Relaxed point defects in Ge3SiTe4 (Pmn21)

Each is one defect in a periodic cell, named by the atoms that it adds and removes. Nearby atoms may have rearranged, and its site needn't be the most stable one. Unless it was free, the lattice is the bulk crystal's, which may come from another functional.

One Te vacancy (Ge24Si8Te31), relaxed in r2SCAN+rVV10:
63
Lattice="0 0 -11.9553 11.8283 0 -5.9777 0 -11.8611 -5.9777" pbc="T T T"
Ge 8.927 -10.384 -20.947
Te 11.731 -10.146 -20.725
Si 6.009 -10.476 -17.949
Ge 8.983 -7.468 -17.923
Te 2.904 -10.259 -17.759
Te 8.706 -10.242 -17.729
Te 5.893 -7.188 -17.739
Te 8.679 -4.313 -17.721
Te 11.744 -1.375 -17.682
Te 11.782 -7.253 -17.631
Ge 3.142 -10.435 -15.029
Si 0.249 -7.542 -15.009
Ge 5.866 -7.404 -14.956
Ge 8.958 -10.42 -14.944
Ge 8.707 -4.478 -14.877
Ge 6.032 -1.557 -14.909
Ge 2.701 -7.872 -14.767
Te 5.866 -10.237 -14.695
Te 11.743 -10.172 -14.734
Te 8.686 -7.264 -14.732
Te 5.777 -4.316 -14.66
Te 11.716 -4.217 -14.747
Te 8.818 -1.308 -14.739
Ge 2.99 -7.462 -12.217
Si 6.021 -10.44 -11.983
Si 6.005 -4.519 -12.013
Ge 0.148 -10.377 -11.92
Ge 8.896 -7.452 -11.929
Ge 0.182 -4.468 -11.942
Ge 3.048 -1.607 -11.946
Ge 8.999 -1.536 -11.949
Te 8.732 -10.236 -11.762
Te 5.773 -7.226 -11.75
Te 8.745 -4.297 -11.771
Te 2.924 -10.19 -11.725
Te 11.72 -7.302 -11.702
Te 2.926 -4.331 -11.724
Te 5.848 -1.298 -11.749
Te 11.791 -1.296 -11.72
Ge 6.002 -7.415 -8.958
Ge 9.029 -4.475 -8.983
Si 0.097 -1.577 -8.969
Ge 3.038 -10.438 -8.938
Si 0.15 -7.46 -8.942
Ge 6.036 -1.539 -8.943
Te 8.81 -7.252 -8.752
Ge 2.977 -4.49 -8.778
Te 2.818 -1.361 -8.771
Te 5.83 -10.228 -8.697
Te 5.834 -4.316 -8.696
Te 8.826 -1.331 -8.75
Te 2.815 -7.282 -8.598
Ge 0.113 -10.459 -5.96
Si 5.982 -4.486 -6.028
Ge 0.154 -4.489 -5.949
Ge 3.042 -1.574 -5.941
Ge 8.952 -1.567 -5.948
Te 5.839 -1.26 -5.767
Ge 3.103 -7.479 -5.734
Te 2.915 -4.299 -5.744
Si 0.15 -1.6 -3.021
Te 0.003 -4.274 -2.82
Te 2.826 -1.351 -2.8

One Te vacancy (Ge24Si8Te31, charge +2), loosely relaxed in r2SCAN+rVV10:
63
Lattice="0 0 -11.9553 11.8283 0 -5.9777 0 -11.8611 -5.9777" pbc="T T T"
Si 11.68 -7.542 -21.024
Ge 8.959 -10.496 -20.927
Te 11.716 -10.237 -20.727
Si 5.995 -10.526 -17.928
Ge 8.982 -7.544 -17.882
Te 8.712 -10.308 -17.713
Te 2.899 -10.249 -17.708
Te 5.815 -7.274 -17.717
Te 8.717 -4.389 -17.715
Te 11.752 -1.413 -17.656
Te 11.748 -7.33 -17.637
Ge 3.062 -4.354 -14.981
Ge 3.027 -10.482 -14.89
Ge 8.982 -10.482 -14.934
Ge 6.041 -7.485 -14.879
Ge 8.982 -4.511 -14.933
Ge 6.051 -1.571 -14.918
Te 5.831 -10.287 -14.697
Te 11.773 -10.244 -14.729
Te 8.793 -7.334 -14.723
Te 5.839 -4.344 -14.688
Te 11.763 -4.312 -14.71
Te 8.816 -1.395 -14.721
Si 6.021 -10.543 -11.99
Si 6 -4.544 -11.968
Ge 0.073 -10.46 -11.948
Ge 8.934 -7.555 -11.94
Ge 0.105 -4.526 -11.943
Ge 3.044 -1.6 -11.916
Ge 8.948 -1.611 -11.927
Te 8.707 -10.323 -11.763
Ge 3.079 -7.541 -11.776
Te 2.899 -10.303 -11.733
Te 5.858 -7.283 -11.732
Te 11.718 -7.328 -11.716
Te 2.895 -4.351 -11.716
Te 8.699 -4.374 -11.75
Te 11.738 -1.383 -11.7
Te 5.823 -1.344 -11.729
Ge 3.064 -10.521 -8.981
Si 0.072 -7.537 -8.996
Ge 6.064 -7.53 -8.965
Ge 3.075 -4.504 -8.955
Ge 8.973 -4.49 -8.972
Si 0.071 -1.592 -8.982
Te 2.861 -7.362 -8.907
Ge 6.033 -1.591 -8.93
Te 8.939 -7.3 -8.753
Te 2.804 -1.353 -8.76
Te 5.838 -10.299 -8.698
Te 5.856 -4.396 -8.695
Te 11.727 -4.284 -8.748
Te 8.806 -1.388 -8.739
Ge 0.115 -10.492 -5.95
Ge 3.045 -7.498 -6.019
Si 6.023 -4.582 -5.974
Ge 3.052 -1.553 -5.977
Ge 8.954 -1.618 -5.951
Ge 0.093 -4.517 -5.938
Te 2.885 -4.328 -5.774
Te 5.835 -1.343 -5.774
Si 0.038 -1.587 -3.029
Te 2.774 -1.518 -2.788

One Te vacancy (Ge24Si8Te31, charge -4), relaxed in r2SCAN+rVV10:
63
Lattice="0 0 -11.9553 11.8283 0 -5.9777 0 -11.8611 -5.9777" pbc="T T T"
Ge 9.376 -10.414 -20.875
Si 6.025 -10.478 -17.933
Ge 9.003 -7.511 -17.896
Te 8.753 -10.299 -17.739
Te 2.902 -10.236 -17.729
Te 11.752 -7.301 -17.68
Te 5.816 -7.227 -17.718
Te 8.713 -4.337 -17.72
Te 11.755 -1.319 -17.649
Ge 2.648 -10.364 -14.972
Ge 8.991 -10.369 -14.893
Ge 3.029 -4.545 -14.901
Ge 9.019 -4.505 -14.909
Ge 6.066 -1.511 -14.913
Si 0.01 -10.472 -14.821
Ge 5.815 -7.483 -14.846
Te 5.747 -10.268 -14.67
Te 11.74 -10.193 -14.653
Te 2.806 -7.296 -14.718
Te 8.796 -7.321 -14.748
Te 5.855 -4.357 -14.674
Te 11.761 -4.345 -14.715
Te 8.856 -1.399 -14.728
Ge 0.062 -10.394 -12.325
Si 5.98 -10.482 -11.997
Ge 3.028 -7.502 -11.998
Ge 9.024 -7.51 -11.978
Si 6.019 -4.586 -11.972
Ge 8.993 -1.59 -11.953
Ge 3.011 -1.502 -11.971
Ge 0.09 -4.536 -11.93
Te 2.862 -10.259 -11.778
Te 5.857 -7.264 -11.754
Te 11.761 -7.279 -11.765
Te 8.729 -4.397 -11.758
Te 2.888 -4.288 -11.755
Te 8.708 -10.303 -11.704
Te 5.823 -1.298 -11.745
Te 11.747 -1.346 -11.745
Ge 2.957 -10.372 -8.979
Ge 2.991 -4.491 -8.967
Ge 6.091 -7.514 -8.921
Ge 9.01 -4.552 -8.938
Ge 6.002 -1.489 -8.946
Si 0.081 -1.014 -8.899
Te 2.809 -7.264 -8.753
Te 8.876 -7.348 -8.76
Te 11.744 -4.19 -8.754
Te 8.801 -1.351 -8.754
Te 5.82 -10.28 -8.669
Si 0.011 -7.34 -8.747
Te 5.837 -4.329 -8.705
Te 2.815 -1.315 -8.747
Ge 3.015 -7.447 -5.995
Si 5.998 -4.555 -6.003
Ge 0.098 -4.524 -5.964
Ge 3.036 -1.507 -5.997
Ge 8.991 -1.535 -5.97
Te 2.905 -4.304 -5.752
Te 5.832 -1.311 -5.767
Ge 0.119 -10.373 -5.748
Si 0.07 -1.409 -3.01
Te 2.796 -1.303 -2.786

One Te vacancy (Ge24Si8Te31, charge -3, atomic moments summing to 0.6 μB), relaxed in r2SCAN+rVV10:
63
Lattice="0 0 -11.9553 11.8283 0 -5.9777 0 -11.8611 -5.9777" pbc="T T T"
Ge 9.33 -10.425 -20.884
Si 11.803 -10.622 -20.765
Si 6.011 -10.464 -17.937
Ge 8.992 -7.49 -17.903
Te 8.734 -10.269 -17.727
Te 2.885 -10.233 -17.725
Te 11.748 -7.306 -17.671
Te 5.809 -7.229 -17.717
Te 8.708 -4.336 -17.73
Te 11.758 -1.34 -17.674
Ge 2.595 -10.359 -14.978
Ge 8.966 -10.358 -14.894
Ge 3.031 -4.537 -14.918
Ge 8.992 -4.524 -14.929
Ge 6.05 -1.49 -14.934
Ge 5.783 -7.5 -14.836
Te 5.742 -10.266 -14.667
Te 2.793 -7.293 -14.713
Te 8.793 -7.31 -14.743
Te 5.862 -4.318 -14.684
Te 11.752 -4.328 -14.722
Te 8.869 -1.369 -14.737
Te 11.728 -10.188 -14.648
Ge 0.053 -10.423 -12.284
Si 5.965 -10.466 -12.001
Ge 3.024 -7.498 -11.987
Ge 8.995 -7.524 -11.965
Si 6.026 -4.553 -11.984
Ge 8.975 -1.55 -11.952
Ge 3.019 -1.503 -11.97
Ge 0.098 -4.548 -11.929
Te 2.861 -10.257 -11.78
Te 11.758 -7.276 -11.765
Te 5.861 -7.23 -11.761
Te 2.89 -4.287 -11.761
Te 8.737 -4.342 -11.758
Te 8.703 -10.301 -11.714
Te 5.824 -1.288 -11.741
Te 11.745 -1.337 -11.739
Ge 2.941 -10.36 -8.983
Ge 2.981 -4.484 -8.976
Si 0.089 -1.16 -8.969
Ge 6.084 -7.503 -8.934
Ge 8.998 -4.536 -8.947
Ge 6.012 -1.504 -8.943
Te 8.875 -7.32 -8.759
Te 11.754 -4.196 -8.761
Te 2.798 -1.328 -8.753
Te 8.802 -1.339 -8.753
Te 5.803 -10.264 -8.669
Si 0.002 -7.383 -8.748
Te 2.793 -7.259 -8.75
Te 5.83 -4.326 -8.706
Ge 3.004 -7.445 -5.991
Si 5.983 -4.564 -5.997
Ge 0.092 -4.534 -5.971
Ge 8.97 -1.551 -5.978
Ge 3.04 -1.515 -5.995
Ge 0.115 -10.383 -5.773
Te 2.904 -4.307 -5.757
Te 5.834 -1.292 -5.781
Si 0.084 -1.445 -3.023
Te 2.801 -1.299 -2.789

One Te vacancy (Ge24Si8Te31, charge +1, atomic moments summing to 0.5 μB), loosely relaxed in r2SCAN+rVV10:
63
Lattice="0 0 -11.9553 11.8283 0 -5.9777 0 -11.8611 -5.9777" pbc="T T T"
Si 11.706 -7.523 -21.034
Ge 8.949 -10.497 -20.915
Te 11.717 -10.232 -20.73
Si 5.982 -10.518 -17.935
Ge 8.964 -7.551 -17.882
Te 2.895 -10.276 -17.695
Te 8.707 -10.312 -17.712
Te 5.834 -7.275 -17.705
Te 8.731 -4.387 -17.712
Te 11.752 -1.422 -17.656
Te 11.76 -7.338 -17.619
Ge 3.046 -4.427 -14.991
Ge 8.965 -10.477 -14.935
Ge 3.026 -10.416 -14.899
Ge 5.979 -7.495 -14.889
Ge 8.98 -4.521 -14.929
Ge 6.052 -1.563 -14.908
Te 5.843 -10.306 -14.688
Te 11.779 -10.239 -14.719
Te 8.748 -7.333 -14.721
Te 5.834 -4.349 -14.687
Te 11.772 -4.316 -14.714
Te 8.823 -1.4 -14.716
Ge 0.094 -10.456 -11.952
Si 6.018 -10.534 -11.968
Ge 3.043 -7.492 -11.961
Si 5.999 -4.568 -11.969
Ge 8.907 -7.557 -11.947
Ge 0.124 -4.541 -11.941
Ge 3.048 -1.57 -11.926
Ge 8.948 -1.607 -11.924
Te 2.901 -10.291 -11.738
Te 8.72 -10.324 -11.75
Te 5.845 -7.281 -11.73
Te 11.705 -7.332 -11.724
Te 2.909 -4.351 -11.703
Te 8.705 -4.372 -11.75
Te 11.742 -1.385 -11.697
Te 5.827 -1.341 -11.728
Ge 3.045 -10.518 -9
Si 0.11 -7.526 -8.98
Ge 6.049 -7.514 -8.979
Ge 8.971 -4.505 -8.972
Si 0.085 -1.585 -8.981
Te 2.879 -7.383 -8.903
Ge 3.07 -4.546 -8.945
Ge 6.031 -1.577 -8.931
Te 8.946 -7.308 -8.756
Te 2.806 -1.314 -8.755
Te 5.832 -10.296 -8.698
Te 5.856 -4.401 -8.683
Te 11.736 -4.291 -8.746
Te 8.804 -1.387 -8.739
Si 6.037 -4.599 -5.962
Ge 8.953 -1.616 -5.954
Ge 3.055 -1.529 -5.98
Ge 0.123 -10.506 -5.943
Ge 3.018 -7.475 -5.942
Ge 0.103 -4.524 -5.942
Te 2.894 -4.32 -5.776
Te 5.84 -1.343 -5.763
Si 0.059 -1.585 -3.026
Te 2.788 -1.538 -2.792

One Te vacancy (Ge24Si8Te31, charge -2), loosely relaxed in r2SCAN+rVV10:
63
Lattice="0 0 -11.9553 11.8283 0 -5.9777 0 -11.8611 -5.9777" pbc="T T T"
Ge 8.971 -10.364 -20.943
Te 11.765 -10.12 -20.744
Si 5.998 -10.454 -17.966
Ge 8.975 -7.469 -17.884
Te 2.902 -10.257 -17.744
Te 8.706 -10.25 -17.724
Te 5.835 -7.215 -17.743
Te 8.678 -4.324 -17.726
Te 11.754 -1.355 -17.679
Te 11.768 -7.26 -17.641
Ge 3.109 -10.396 -14.978
Si 0.407 -7.488 -14.968
Ge 5.653 -7.433 -14.982
Ge 8.972 -10.4 -14.941
Ge 8.718 -4.533 -14.877
Ge 6.036 -1.586 -14.908
Te 5.84 -10.258 -14.686
Te 11.745 -10.165 -14.732
Ge 2.839 -7.823 -14.738
Te 8.66 -7.287 -14.741
Te 11.708 -4.228 -14.746
Te 8.831 -1.322 -14.747
Te 5.753 -4.353 -14.646
Ge 3.011 -7.475 -12.215
Si 6.017 -10.447 -11.965
Ge 0.134 -10.339 -11.96
Ge 8.915 -7.459 -11.991
Si 6.023 -4.554 -11.997
Ge 3.045 -1.582 -11.96
Ge 9 -1.537 -11.966
Ge 0.177 -4.465 -11.938
Te 2.896 -10.2 -11.753
Te 8.722 -10.238 -11.773
Te 5.828 -7.24 -11.754
Te 8.768 -4.305 -11.759
Te 5.835 -1.283 -11.767
Te 11.751 -7.276 -11.698
Te 2.933 -4.321 -11.748
Te 11.794 -1.277 -11.727
Ge 3.041 -10.427 -8.956
Ge 6.01 -7.421 -8.957
Ge 9.068 -4.496 -8.961
Si 0.105 -1.579 -8.974
Ge 6.026 -1.53 -8.97
Si 0.141 -7.422 -8.917
Ge 2.974 -4.5 -8.781
Te 2.816 -1.369 -8.762
Te 8.819 -1.333 -8.76
Te 5.835 -10.237 -8.704
Te 2.792 -7.299 -8.653
Te 8.802 -7.274 -8.73
Te 5.832 -4.317 -8.712
Ge 0.127 -10.413 -5.958
Si 5.958 -4.515 -6.023
Ge 8.954 -1.583 -5.956
Ge 0.169 -4.504 -5.945
Ge 3.054 -1.597 -5.944
Ge 3.067 -7.444 -5.777
Te 5.843 -1.282 -5.757
Te 2.93 -4.314 -5.684
Si 0.136 -1.555 -3.03
Te 0.029 -4.251 -2.82
Te 2.811 -1.363 -2.803

One Te vacancy (Ge24Si8Te31, charge -1, atomic moments summing to 0.5 μB), relaxed in r2SCAN+rVV10:
63
Lattice="0 0 -11.9553 11.8283 0 -5.9777 0 -11.8611 -5.9777" pbc="T T T"
Ge 8.938 -10.479 -20.929
Te 11.763 -10.243 -20.665
Si 5.946 -10.472 -17.93
Ge 8.895 -7.439 -17.809
Te 11.732 -7.271 -17.785
Te 8.656 -10.286 -17.731
Te 2.797 -10.23 -17.742
Te 5.693 -7.297 -17.683
Te 8.62 -4.357 -17.723
Te 11.724 -1.32 -17.62
Ge 2.995 -10.491 -14.965
Ge 8.859 -10.435 -14.986
Ge 8.875 -4.588 -14.982
Ge 2.993 -4.546 -14.974
Ge 6.013 -1.607 -14.884
Te 11.719 -10.309 -14.785
Ge 6.032 -7.53 -14.841
Te 11.685 -4.278 -14.764
Te 8.784 -7.357 -14.705
Te 2.788 -7.33 -14.68
Te 5.799 -4.377 -14.677
Te 8.775 -1.411 -14.705
Te 5.819 -10.303 -14.64
Si 0.123 -7.607 -14.591
Ge 11.227 -7.317 -12.733
Ge 11.738 -9.836 -12.057
Ge 11.725 -4.879 -12.084
Si 5.981 -4.62 -11.961
Ge 0.013 -4.298 -11.962
Si 6.041 -10.552 -11.92
Ge 0.078 -10.514 -11.896
Ge 3.126 -7.504 -11.897
Ge 2.984 -1.559 -11.938
Ge 8.906 -1.639 -11.905
Te 5.878 -7.284 -11.758
Te 2.884 -10.282 -11.747
Te 8.72 -10.273 -11.709
Te 8.707 -4.421 -11.743
Te 2.852 -4.322 -11.738
Te 11.721 -1.431 -11.692
Te 5.802 -1.319 -11.725
Ge 3.056 -10.521 -8.958
Si 0.319 -7.748 -8.995
Si 0.038 -1.609 -8.978
Ge 6.101 -7.495 -8.92
Ge 8.919 -4.551 -8.934
Ge 2.992 -4.526 -8.948
Ge 5.997 -1.592 -8.923
Te 2.877 -7.341 -8.774
Te 8.812 -7.318 -8.763
Te 11.722 -4.268 -8.774
Te 2.757 -1.4 -8.762
Te 5.827 -10.291 -8.703
Te 5.767 -4.366 -8.677
Te 8.754 -1.364 -8.706
Ge 2.987 -1.588 -5.96
Ge 2.902 -7.503 -5.925
Si 5.871 -4.59 -5.943
Ge 8.931 -1.398 -5.883
Te 2.81 -4.349 -5.778
Te 5.815 -1.374 -5.739
Si 0.047 -1.621 -3.018
Te 2.756 -1.419 -2.782

One Ge vacancy (Ge23Si8Te32), relaxed in r2SCAN+rVV10:
63
Lattice="0 0 11.9553 -11.8283 0 -5.9777 0 -11.8611 5.9777" pbc="T T T"
Te -11.77 -4.547 -2.768
Te -8.865 -1.526 -2.784
Ge -8.912 -7.381 -0.011
Si -6.017 -4.348 -0.009
Ge -8.898 -1.364 -0.001
Ge -2.996 -1.411 0.007
Te -8.751 -4.526 0.219
Te -5.866 -1.571 0.209
Te -11.772 -7.461 0.268
Te -11.766 -1.527 0.273
Ge -6.063 -7.358 3.021
Ge -8.903 -4.618 3.03
Ge -2.988 -4.398 3.01
Ge -6.054 -1.395 3.018
Si -0.092 -1.324 2.981
Te -11.741 -10.487 3.207
Te -5.893 -10.411 3.242
Te -8.843 -7.494 3.209
Te -2.837 -7.475 3.202
Te -11.773 -4.567 3.209
Te -8.853 -1.549 3.193
Te -2.85 -1.545 3.198
Te -5.855 -4.483 3.252
Si -6.05 -10.285 5.938
Ge -0.065 -10.342 5.976
Ge -3.007 -7.363 5.979
Ge -8.901 -7.327 5.969
Ge -0.1 -4.405 5.998
Si -6.017 -4.325 5.954
Ge -3.007 -1.408 5.978
Ge -8.904 -1.325 5.952
Te -8.741 -10.426 6.189
Te -2.897 -10.443 6.202
Te -11.765 -7.47 6.245
Te -5.863 -7.521 6.19
Te -8.747 -4.48 6.194
Te -2.931 -4.515 6.206
Te -5.873 -1.555 6.188
Te -11.779 -1.526 6.24
Ge -2.784 -10.332 9.011
Ge -6.046 -7.387 9.001
Si -0.077 -7.301 8.958
Ge -3.002 -4.383 8.989
Ge -8.895 -4.341 9.01
Ge -6.06 -1.39 9.002
Si -0.057 -1.334 8.969
Ge -8.843 -10.4 9.109
Te -11.762 -10.471 9.177
Te -5.85 -10.419 9.209
Te -8.846 -7.491 9.18
Te -2.815 -7.473 9.18
Te -5.857 -4.493 9.243
Te -2.84 -1.542 9.184
Si -6.089 -10.283 11.885
Ge -0.121 -10.357 11.961
Ge -3.007 -7.364 11.961
Ge -0.097 -4.411 11.98
Te -8.751 -10.418 12.193
Te -2.949 -10.445 12.178
Te -5.865 -7.509 12.164
Te -2.929 -4.514 12.181
Si -0.071 -7.309 14.934
Ge -3.065 -10.336 14.996

One interstitial H atom (Ge24HSi8Te32, charge +1), relaxed in r2SCAN+rVV10:
65
Lattice="0 0 -11.9553 11.8283 0 -5.9777 0 -11.8611 -5.9777" pbc="T T T"
Ge 8.948 -10.447 -20.944
Te 11.741 -10.096 -20.756
Si 6.019 -10.478 -17.945
Ge 8.937 -7.528 -17.913
Te 8.695 -4.346 -17.756
Te 11.756 -1.383 -17.78
Te 8.717 -10.287 -17.735
Te 2.89 -10.245 -17.747
Te 11.73 -7.33 -17.673
Te 5.821 -7.244 -17.736
Ge 3.02 -10.387 -14.96
Si 0.079 -7.451 -14.989
Ge 8.867 -4.504 -14.968
Ge 8.954 -10.438 -14.935
Ge 6.016 -7.478 -14.929
Ge 3.034 -4.528 -14.938
Ge 5.969 -1.545 -14.94
Te 2.79 -7.29 -14.755
Te 11.733 -4.329 -14.752
Te 8.693 -1.367 -14.765
Te 5.802 -10.262 -14.701
Te 11.742 -10.224 -14.735
Te 8.781 -7.274 -14.747
Te 5.808 -4.335 -14.692
H 11.428 -1.007 -14.467
Si 5.982 -10.472 -11.982
Ge 0.117 -10.437 -11.985
Ge 3.041 -7.48 -11.954
Ge 8.929 -7.502 -11.955
Ge 0.11 -4.559 -11.962
Si 5.995 -4.562 -11.966
Ge 8.931 -1.593 -11.983
Ge 3.081 -1.547 -11.976
Te 8.687 -10.264 -11.767
Te 2.883 -10.245 -11.761
Te 2.883 -4.319 -11.757
Te 8.696 -4.349 -11.763
Te 11.736 -7.28 -11.715
Te 5.824 -7.249 -11.745
Te 5.85 -1.305 -11.743
Te 11.724 -1.368 -11.637
Si 0.429 -1.905 -9.323
Ge 3.054 -10.451 -8.97
Si 0.084 -7.58 -8.984
Ge 3.07 -4.558 -8.961
Ge 8.944 -4.53 -8.973
Ge 6.025 -7.479 -8.938
Ge 6.094 -1.54 -8.927
Te 2.78 -7.314 -8.783
Te 8.789 -7.293 -8.757
Te 11.73 -4.277 -8.771
Te 2.859 -1.367 -8.779
Te 5.833 -10.256 -8.709
Te 5.835 -4.319 -8.72
Te 8.825 -1.349 -8.744
Ge 3.041 -7.476 -5.983
Si 5.992 -4.562 -6.003
Ge 0.13 -10.396 -5.936
Ge 0.125 -4.493 -5.91
Ge 3.028 -1.562 -5.935
Ge 8.91 -1.589 -5.94
Te 2.894 -4.324 -5.773
Te 5.813 -1.313 -5.788
Si 0.086 -1.597 -3.009
Te 2.783 -1.36 -2.798

One interstitial H atom (Ge24HSi8Te32, charge -1), loosely relaxed in r2SCAN+rVV10:
65
Lattice="0 0 -11.9553 11.8283 0 -5.9777 0 -11.8611 -5.9777" pbc="T T T"
Ge 8.962 -10.457 -20.929
Te 11.727 -10.136 -20.689
H 11.704 -7.255 -19.531
Si 5.986 -10.489 -17.956
Ge 9.027 -7.521 -17.86
Te 8.706 -4.36 -17.809
Te 2.885 -10.269 -17.685
Te 8.695 -10.275 -17.74
Te 5.861 -7.244 -17.743
Te 11.722 -1.43 -17.694
Te 11.776 -7.355 -17.375
Si 0.036 -7.456 -15.037
Ge 8.951 -4.541 -14.98
Ge 3.013 -10.46 -14.912
Ge 8.948 -10.487 -14.934
Ge 6.051 -7.487 -14.903
Ge 3.034 -4.552 -14.94
Ge 6.027 -1.565 -14.939
Te 8.816 -7.298 -14.788
Te 11.732 -4.314 -14.793
Te 8.795 -1.364 -14.768
Te 5.812 -10.27 -14.701
Te 11.733 -10.259 -14.667
Te 2.734 -7.294 -14.719
Te 5.81 -4.343 -14.723
Si 5.991 -10.491 -11.984
Si 5.996 -4.568 -11.986
Ge 3.025 -1.559 -11.96
Ge 8.95 -1.581 -11.954
Ge 0.113 -10.4 -11.888
Ge 2.992 -7.49 -11.903
Ge 8.971 -7.516 -11.913
Te 11.747 -7.321 -11.915
Ge 0.117 -4.605 -11.889
Te 8.701 -10.282 -11.775
Te 5.811 -7.242 -11.765
Te 8.69 -4.34 -11.829
Te 5.815 -1.316 -11.774
Te 2.89 -10.266 -11.718
Te 2.873 -4.332 -11.748
Te 11.725 -1.362 -11.721
Ge 6.057 -7.498 -8.955
Ge 8.963 -4.54 -9.012
Si 0.065 -1.64 -8.973
Ge 6.017 -1.567 -8.962
Ge 3.039 -10.482 -8.95
Ge 3.056 -4.55 -8.942
Te 8.861 -7.285 -8.833
Te 11.726 -4.357 -8.834
Te 5.824 -4.345 -8.752
Te 2.77 -1.384 -8.782
Te 8.783 -1.382 -8.795
Te 5.821 -10.27 -8.722
Si 0.078 -7.541 -8.705
Te 2.811 -7.317 -8.698
Si 6.015 -4.575 -6.014
Ge 3.027 -1.558 -5.987
Ge 8.951 -1.606 -5.98
Ge 0.105 -10.509 -5.884
Ge 3.077 -7.489 -5.905
Ge 0.107 -4.545 -5.94
Te 2.878 -4.329 -5.787
Te 5.821 -1.318 -5.799
Si 0.083 -1.627 -3.032
Te 2.775 -1.393 -2.806

One interstitial H atom (Ge24HSi8Te32, atomic moments summing to 0.4 μB), loosely relaxed in r2SCAN+rVV10:
65
Lattice="0 0 -11.9553 11.8283 0 -5.9777 0 -11.8611 -5.9777" pbc="T T T"
Ge 8.873 -10.464 -20.908
Te 11.744 -10.268 -20.698
H 11.438 -6.965 -20.416
Si 5.994 -10.503 -17.916
Ge 8.95 -7.539 -17.892
Te 2.882 -10.263 -17.712
Te 8.699 -10.287 -17.727
Te 5.857 -7.239 -17.716
Te 8.714 -4.366 -17.732
Te 11.727 -1.414 -17.673
Te 11.734 -7.309 -17.587
Si 0.435 -7.863 -15.279
Ge 3.065 -10.508 -14.901
Ge 8.941 -10.489 -14.917
Ge 6.103 -7.478 -14.883
Ge 3.02 -4.481 -14.914
Ge 8.946 -4.529 -14.905
Ge 6.017 -1.569 -14.894
Te 5.84 -10.254 -14.687
Te 11.734 -10.218 -14.721
Te 2.856 -7.328 -14.732
Te 8.83 -7.288 -14.71
Te 5.795 -4.342 -14.692
Te 11.733 -4.309 -14.73
Te 8.781 -1.361 -14.735
Si 5.991 -10.505 -11.949
Ge 3.036 -7.514 -11.86
Ge 8.917 -7.537 -11.874
Si 5.987 -4.565 -11.948
Ge 0.126 -4.535 -11.93
Ge 3.044 -1.567 -11.921
Ge 8.931 -1.587 -11.917
Ge 0.119 -10.452 -11.838
Te 8.701 -10.29 -11.76
Te 11.755 -7.327 -11.799
Te 8.686 -4.346 -11.755
Te 2.89 -10.277 -11.728
Te 5.815 -7.258 -11.746
Te 2.886 -4.33 -11.742
Te 11.731 -1.365 -11.695
Te 5.825 -1.323 -11.738
Si 0.072 -1.671 -8.961
Ge 3.034 -10.471 -8.918
Si 0.09 -7.547 -8.937
Ge 5.982 -7.491 -8.92
Ge 8.951 -4.55 -8.944
Ge 3.063 -4.533 -8.93
Ge 6.027 -1.558 -8.905
Te 2.784 -7.302 -8.751
Te 8.7 -7.319 -8.762
Te 11.742 -4.191 -8.779
Te 2.765 -1.408 -8.767
Te 8.786 -1.376 -8.751
Te 5.815 -10.278 -8.707
Te 5.83 -4.328 -8.712
Ge 3.091 -7.492 -5.961
Si 6.024 -4.556 -5.968
Ge 0.108 -10.512 -5.943
Ge 0.121 -4.493 -5.904
Ge 3.039 -1.568 -5.948
Ge 8.938 -1.615 -5.93
Te 2.88 -4.336 -5.768
Te 5.821 -1.323 -5.77
Si 0.074 -1.555 -2.988
Te 2.783 -1.376 -2.785
